Relaxed structures from a DFT study of SiI4 adsorbed on bare Ge(100), with buckled dimers (p(2×2))

They can include metastable forms and reference structures, such as a clean host or a free molecule. Learned potentials proposed many of the starting structures, and made any amorphous part.

A slab (Ge56H16I4Si), relaxed in r2SCAN+rVV10 with the first 32 atoms held:
77
Lattice="11.3135 0 0 0 11.3135 0 0 0 31" pbc="T T F"
H 3.683 0.842 5.007
H 9.322 0.855 5
H 4.815 1.974 5.007
H 10.459 1.992 5
H 0.855 3.665 5
H 6.498 3.683 5.007
H 1.992 4.802 5
H 7.63 4.815 5.007
H 3.665 6.511 5
H 9.34 6.498 5.007
H 4.802 7.649 5
H 10.472 7.63 5.007
H 0.842 9.34 5.007
H 6.511 9.322 5
H 1.974 10.472 5.007
H 7.649 10.459 5
Ge 2.828 0 5.938
Ge 8.485 0 5.938
Ge 0 2.828 5.938
Ge 5.657 2.828 5.938
Ge 2.828 5.657 5.938
Ge 8.485 5.657 5.938
Ge 0 8.485 5.938
Ge 5.657 8.485 5.938
Ge 1.414 1.414 7.353
Ge 7.071 1.414 7.353
Ge 4.243 4.243 7.353
Ge 9.899 4.243 7.353
Ge 1.414 7.071 7.353
Ge 7.071 7.071 7.353
Ge 4.243 9.899 7.353
Ge 9.899 9.899 7.353
Ge 11.306 0.015 8.762
Ge 8.51 2.793 8.756
Ge 2.793 2.865 8.761
Ge 0.018 5.651 8.76
Ge 5.632 5.667 8.756
Ge 2.862 8.454 8.758
Ge 8.454 8.519 8.766
Ge 5.676 11.295 8.762
Ge 4.244 1.437 10.084
Ge 7.087 4.244 10.081
Ge 9.902 7.092 10.091
Ge 1.423 9.878 10.099
Ge 9.906 1.399 10.24
Ge 4.245 7.058 10.246
Ge 1.402 4.255 10.257
Ge 7.052 9.905 10.265
Ge 8.495 5.66 11.435
Ge 2.85 0.009 11.473
Ge 5.639 2.849 11.477
Ge 0.029 8.475 11.508
Ge 11.253 2.872 11.693
Ge 2.79 5.694 11.714
Ge 5.674 8.438 11.711
Ge 8.499 11.306 11.706
Ge 1.379 1.332 12.996
Ge 7.162 1.606 13.034
Ge 4.326 4.269 13.019
Ge 9.706 4.256 13.024
Ge 7.254 7.052 12.999
Ge 4.072 9.788 13.046
Ge 1.379 7.182 13.102
Ge 9.801 9.695 13.075
Ge 5.153 0.501 13.831
Ge 0.634 10.491 13.894
Ge 3.374 2.27 14.072
Ge 10.636 6.255 14.116
Ge 6.365 5.068 14.155
Ge 8.106 3.251 14.7
Ge 8.844 8.022 14.693
Ge 2.4 8.844 14.696
Si 2.792 5.611 16.434
I 5.741 6.021 16.53
I 11.199 5.42 16.575
I 3.082 2.776 16.665
I 2.809 6.045 18.917

A slab (Ge56H16I4Si), relaxed in r2SCAN+rVV10 with the first 32 atoms held:
77
Lattice="11.3135 0 0 0 11.3135 0 0 0 31" pbc="T T F"
H 3.683 0.842 5.007
H 9.322 0.855 5
H 4.815 1.974 5.007
H 10.459 1.992 5
H 0.855 3.665 5
H 6.498 3.683 5.007
H 1.992 4.802 5
H 7.63 4.815 5.007
H 3.665 6.511 5
H 9.34 6.498 5.007
H 4.802 7.649 5
H 10.472 7.63 5.007
H 0.842 9.34 5.007
H 6.511 9.322 5
H 1.974 10.472 5.007
H 7.649 10.459 5
Ge 2.828 0 5.938
Ge 8.485 0 5.938
Ge 0 2.828 5.938
Ge 5.657 2.828 5.938
Ge 2.828 5.657 5.938
Ge 8.485 5.657 5.938
Ge 0 8.485 5.938
Ge 5.657 8.485 5.938
Ge 1.414 1.414 7.353
Ge 7.071 1.414 7.353
Ge 4.243 4.243 7.353
Ge 9.899 4.243 7.353
Ge 1.414 7.071 7.353
Ge 7.071 7.071 7.353
Ge 4.243 9.899 7.353
Ge 9.899 9.899 7.353
Ge 11.291 0.018 8.753
Ge 2.807 2.85 8.767
Ge 8.514 2.813 8.759
Ge 0.015 5.634 8.763
Ge 5.637 5.686 8.751
Ge 2.842 8.47 8.76
Ge 8.461 8.505 8.773
Ge 5.686 11.278 8.754
Ge 4.252 1.391 10.074
Ge 7.072 4.259 10.085
Ge 9.895 7.067 10.116
Ge 1.409 9.912 10.104
Ge 9.9 1.404 10.233
Ge 4.252 7.085 10.228
Ge 1.406 4.246 10.255
Ge 7.069 9.893 10.271
Ge 5.698 2.784 11.42
Ge 8.504 5.635 11.521
Ge 0.031 8.446 11.495
Ge 2.851 11.309 11.472
Ge 8.466 0.024 11.708
Ge 11.287 2.82 11.689
Ge 2.826 5.703 11.666
Ge 5.609 8.519 11.73
Ge 4.306 4.159 12.863
Ge 1.47 1.341 12.969
Ge 10.007 9.912 13.036
Ge 7.119 1.601 13.057
Ge 9.722 4.154 13.056
Ge 7.022 6.98 13.095
Ge 1.502 7.257 13.063
Ge 4.036 9.871 13.096
Ge 9.152 7.818 13.896
Ge 5.07 0.609 14.008
Ge 10.956 6.015 14.094
Ge 3.307 2.392 14.198
Ge 6.275 4.848 14.162
Ge 0.704 10.702 14.269
Ge 8.141 3.16 14.76
Ge 2.449 8.858 14.784
I 11.276 0.485 16.493
I 0.239 5.414 16.523
I 4.92 4.952 16.57
Si 3.293 2.784 16.65
I 5.152 0.774 16.774
